Relaxed structures: Fm-3m Mg2Sn(111) on P21/c As2Se3(010)

5 cells of Mg2Sn(111) on 2 of As2Se3(010), with [1-21] along [100]; the film is strained by +4.5% and +1.7% in the plane and −1.3% along its normal. The learned potential PET-MAD placed the film on the substrate, for up to three pairs of terminations. DFT then relaxed up to 6 Å on each side of the interface, with the rest of the substrate held and the rest of the film rigid, and the same atoms of each slab alone.

The interface (40 As, 60 Mg, 60 Se and 30 Sn atoms), relaxed in r2SCAN+rVV10:
190
Lattice="-8.6126 0 0 -4.197 -12.1222 0 0 0 60.48" pbc="T T F"
Se -6.19 -1.753 7.342
Se -1.883 -1.753 7.342
Se -10.43 -7.161 7.497
Se -6.124 -7.161 7.497
As -4.65 -0.072 8.191
As -0.344 -0.072 8.191
As -8.87 -8.825 8.333
As -4.563 -8.825 8.333
Se -8.172 -4.483 8.391
Se -3.866 -4.483 8.391
Se -10.278 -10.549 9.33
Se -5.971 -10.549 9.33
As -6.758 -2.776 9.425
As -2.452 -2.776 9.425
As -6.758 -6.098 9.544
As -2.452 -6.098 9.544
Se -8.332 -1.118 10.249
Se -4.026 -1.118 10.249
Se -8.287 -7.797 10.426
Se -3.981 -7.797 10.426
Se -8.686 -4.201 12.326
Se -4.38 -4.201 12.326
Se -8.632 -10.938 12.611
Se -4.326 -10.938 12.611
As -10.194 -5.927 13.173
As -5.888 -5.927 13.173
As -10.201 -9.264 13.392
As -5.895 -9.264 13.392
Se -6.698 -1.472 13.438
Se -2.392 -1.472 13.438
Se -8.796 -7.533 14.399
Se -4.49 -7.533 14.399
As -8.103 -3.203 14.445
As -3.797 -3.203 14.445
As -12.293 -11.988 14.663
As -7.986 -11.988 14.663
Se -6.534 -4.877 15.226
Se -2.227 -4.877 15.226
Se -10.785 -10.262 15.511
Se -6.478 -10.262 15.511
Se -6.331 -1.86 17.317
Se -2.025 -1.86 17.317
Se -10.582 -7.246 17.602
Se -6.276 -7.246 17.602
As -4.823 -0.134 18.164
As -0.517 -0.134 18.164
As -9.013 -8.92 18.383
As -4.707 -8.92 18.383
Se -8.32 -4.589 18.429
Se -4.013 -4.589 18.429
Se -10.418 -10.65 19.389
Se -6.112 -10.65 19.389
As -6.914 -2.859 19.436
As -2.608 -2.859 19.436
As -6.922 -6.195 19.654
As -2.615 -6.195 19.654
Se -8.484 -1.185 20.217
Se -4.177 -1.185 20.217
Se -8.43 -7.921 20.502
Se -4.123 -7.921 20.502
Se -8.686 -4.201 22.308
Se -4.38 -4.201 22.308
Se -8.632 -10.938 22.593
Se -4.326 -10.938 22.593
As -10.194 -5.927 23.155
As -5.888 -5.927 23.155
As -10.201 -9.264 23.374
As -5.895 -9.264 23.374
Se -6.698 -1.472 23.42
Se -2.392 -1.472 23.42
Se -8.796 -7.533 24.38
Se -4.49 -7.533 24.38
As -8.103 -3.203 24.427
As -3.797 -3.203 24.427
As -12.293 -11.988 24.645
As -7.986 -11.988 24.645
Se -6.534 -4.877 25.208
Se -2.227 -4.877 25.208
Se -10.785 -10.262 25.493
Se -6.478 -10.262 25.493
Se -6.252 -1.895 27.378
Se -10.493 -7.149 27.521
Se -1.624 -1.85 27.614
Se -5.86 -7.184 27.712
As -4.731 -0.153 27.908
As -8.925 -8.864 27.991
As -4.247 -8.828 28.434
As -8.652 -0.175 28.359
Se -8.031 -4.588 28.82
Se -3.736 -4.479 28.81
Se -10.187 -10.598 29.183
Se -5.657 -10.592 29.535
As -6.481 -2.91 29.726
As -2.411 -2.695 29.75
As -6.674 -6.331 29.814
As -2.149 -6.111 29.769
Se -3.915 -0.841 30.195
Se -8.135 -8.214 30.286
Se -8.012 -1.231 30.542
Se -3.663 -7.788 30.635
Mg -5.191 -10.552 32.232
Mg -9.556 -3.159 32.244
Mg -5.207 -5.836 32.269
Mg -9.607 -8.163 32.508
Mg -5.349 -0.798 32.466
Sn -2.357 -5.651 33.127
Sn -6.683 -3.324 33.064
Sn -10.973 -10.558 33.276
Sn -6.653 -8.145 33.294
Sn -2.416 -0.844 33.257
Mg -8.1 -5.721 34.129
Mg -3.821 -3.264 34.13
Mg -8.081 -10.557 34.186
Mg -3.821 -8.165 34.205
Mg -8.191 -0.831 34.191
Mg -10.95 -10.553 36.137
Mg -2.398 -5.709 36.122
Mg -6.723 -3.273 36.122
Mg -6.675 -8.128 36.174
Mg -2.436 -0.859 36.159
Sn -8.093 -10.556 37.092
Sn -3.808 -8.132 37.092
Sn -8.137 -5.707 37.092
Sn -3.852 -3.283 37.092
Sn -8.18 -0.858 37.092
Mg -5.224 -10.559 38.031
Mg -9.552 -8.134 38.031
Mg -5.268 -5.71 38.031
Mg -9.596 -3.285 38.031
Mg -5.311 -0.861 38.031
Mg -8.089 -10.556 39.991
Mg -3.805 -8.131 39.991
Mg -8.133 -5.707 39.991
Mg -3.848 -3.282 39.991
Mg -8.177 -0.858 39.991
Sn -5.222 -10.556 40.933
Sn -9.55 -8.132 40.933
Sn -5.266 -5.707 40.933
Sn -9.594 -3.283 40.933
Sn -5.309 -0.858 40.933
Mg -10.966 -10.559 41.872
Mg -6.681 -8.134 41.872
Mg -2.397 -5.71 41.872
Mg -6.725 -3.285 41.872
Mg -2.441 -0.861 41.872
Mg -5.218 -10.556 43.831
Mg -9.546 -8.131 43.831
Mg -5.262 -5.707 43.831
Mg -9.59 -3.282 43.831
Mg -5.306 -0.858 43.831
Sn -10.964 -10.556 44.773
Sn -6.679 -8.132 44.773
Sn -2.395 -5.707 44.773
Sn -6.723 -3.283 44.773
Sn -2.439 -0.858 44.773
Mg -8.095 -10.559 45.712
Mg -3.81 -8.134 45.712
Mg -8.139 -5.71 45.712
Mg -3.854 -3.285 45.712
Mg -8.182 -0.861 45.712
Mg -10.96 -10.556 47.672
Mg -6.676 -8.131 47.672
Mg -2.391 -5.707 47.672
Mg -6.719 -3.282 47.672
Mg -2.435 -0.858 47.672
Sn -8.093 -10.556 48.613
Sn -3.808 -8.132 48.613
Sn -8.137 -5.707 48.613
Sn -3.852 -3.283 48.613
Sn -8.18 -0.858 48.613
Mg -5.229 -10.559 49.594
Mg -9.557 -8.134 49.594
Mg -5.273 -5.71 49.594
Mg -9.601 -3.285 49.594
Mg -5.316 -0.861 49.594
Mg -8.1 -10.557 51.491
Mg -3.816 -8.132 51.491
Mg -8.144 -5.708 51.491
Mg -3.86 -3.283 51.491
Mg -8.188 -0.859 51.491
Sn -5.221 -10.553 52.558
Sn -9.549 -8.129 52.558
Sn -5.265 -5.705 52.558
Sn -9.593 -3.28 52.558
Sn -5.309 -0.856 52.558
Mg -10.973 -10.559 53.126
Mg -6.689 -8.134 53.126
Mg -2.404 -5.71 53.126
Mg -6.732 -3.285 53.126
Mg -2.448 -0.861 53.126

The strained slab of Fm-3m Mg2Sn(111) alone (60 Mg and 30 Sn atoms), relaxed in r2SCAN+rVV10:
90
Lattice="-8.6126 0 0 -4.197 -12.1222 0 0 0 33.6" pbc="T T F"
Mg -5.173 -10.55 6.534
Mg -9.495 -8.124 6.539
Mg -5.219 -5.7 6.534
Mg -9.544 -3.274 6.53
Mg -5.261 -0.851 6.534
Sn -10.924 -10.554 7.094
Sn -6.636 -8.128 7.095
Sn -2.354 -5.704 7.095
Sn -6.685 -3.28 7.094
Sn -2.401 -0.857 7.095
Mg -8.042 -10.551 8.158
Mg -3.761 -8.127 8.162
Mg -8.086 -5.701 8.159
Mg -3.801 -3.279 8.161
Mg -8.133 -0.854 8.161
Mg -10.913 -10.548 10.052
Mg -6.629 -8.123 10.051
Mg -2.344 -5.7 10.053
Mg -6.672 -3.273 10.052
Mg -2.388 -0.849 10.052
Sn -8.052 -10.55 11.036
Sn -3.767 -8.126 11.036
Sn -8.096 -5.701 11.036
Sn -3.811 -3.277 11.036
Sn -8.139 -0.852 11.036
Mg -5.183 -10.553 11.975
Mg -9.511 -8.128 11.975
Mg -5.226 -5.704 11.975
Mg -9.555 -3.28 11.975
Mg -5.27 -0.855 11.975
Mg -8.048 -10.55 13.935
Mg -3.764 -8.125 13.935
Mg -8.092 -5.701 13.935
Mg -3.807 -3.276 13.935
Mg -8.136 -0.852 13.935
Sn -5.181 -10.55 14.876
Sn -9.509 -8.126 14.876
Sn -5.225 -5.701 14.876
Sn -9.553 -3.277 14.876
Sn -5.268 -0.852 14.876
Mg -10.925 -10.553 15.816
Mg -6.64 -8.128 15.816
Mg -2.356 -5.704 15.816
Mg -6.684 -3.28 15.816
Mg -2.399 -0.855 15.816
Mg -5.177 -10.55 17.775
Mg -9.505 -8.125 17.775
Mg -5.221 -5.701 17.775
Mg -9.549 -3.276 17.775
Mg -5.265 -0.852 17.775
Sn -10.923 -10.55 18.717
Sn -6.638 -8.126 18.717
Sn -2.354 -5.701 18.717
Sn -6.682 -3.277 18.717
Sn -2.398 -0.852 18.717
Mg -8.054 -10.553 19.656
Mg -3.769 -8.128 19.656
Mg -8.097 -5.704 19.656
Mg -3.813 -3.28 19.656
Mg -8.141 -0.855 19.656
Mg -10.919 -10.55 21.616
Mg -6.635 -8.125 21.616
Mg -2.35 -5.701 21.616
Mg -6.678 -3.276 21.616
Mg -2.394 -0.852 21.616
Sn -8.052 -10.55 22.557
Sn -3.767 -8.126 22.557
Sn -8.096 -5.701 22.557
Sn -3.811 -3.277 22.557
Sn -8.139 -0.852 22.557
Mg -5.188 -10.553 23.537
Mg -9.516 -8.128 23.537
Mg -5.232 -5.704 23.537
Mg -9.56 -3.279 23.537
Mg -5.275 -0.855 23.537
Mg -8.059 -10.551 25.435
Mg -3.775 -8.126 25.435
Mg -8.103 -5.702 25.435
Mg -3.819 -3.277 25.435
Mg -8.147 -0.853 25.435
Sn -5.18 -10.547 26.502
Sn -9.508 -8.123 26.502
Sn -5.224 -5.699 26.502
Sn -9.552 -3.274 26.502
Sn -5.267 -0.85 26.502
Mg -10.932 -10.553 27.07
Mg -6.647 -8.128 27.07
Mg -2.363 -5.704 27.07
Mg -6.691 -3.28 27.07
Mg -2.407 -0.855 27.07
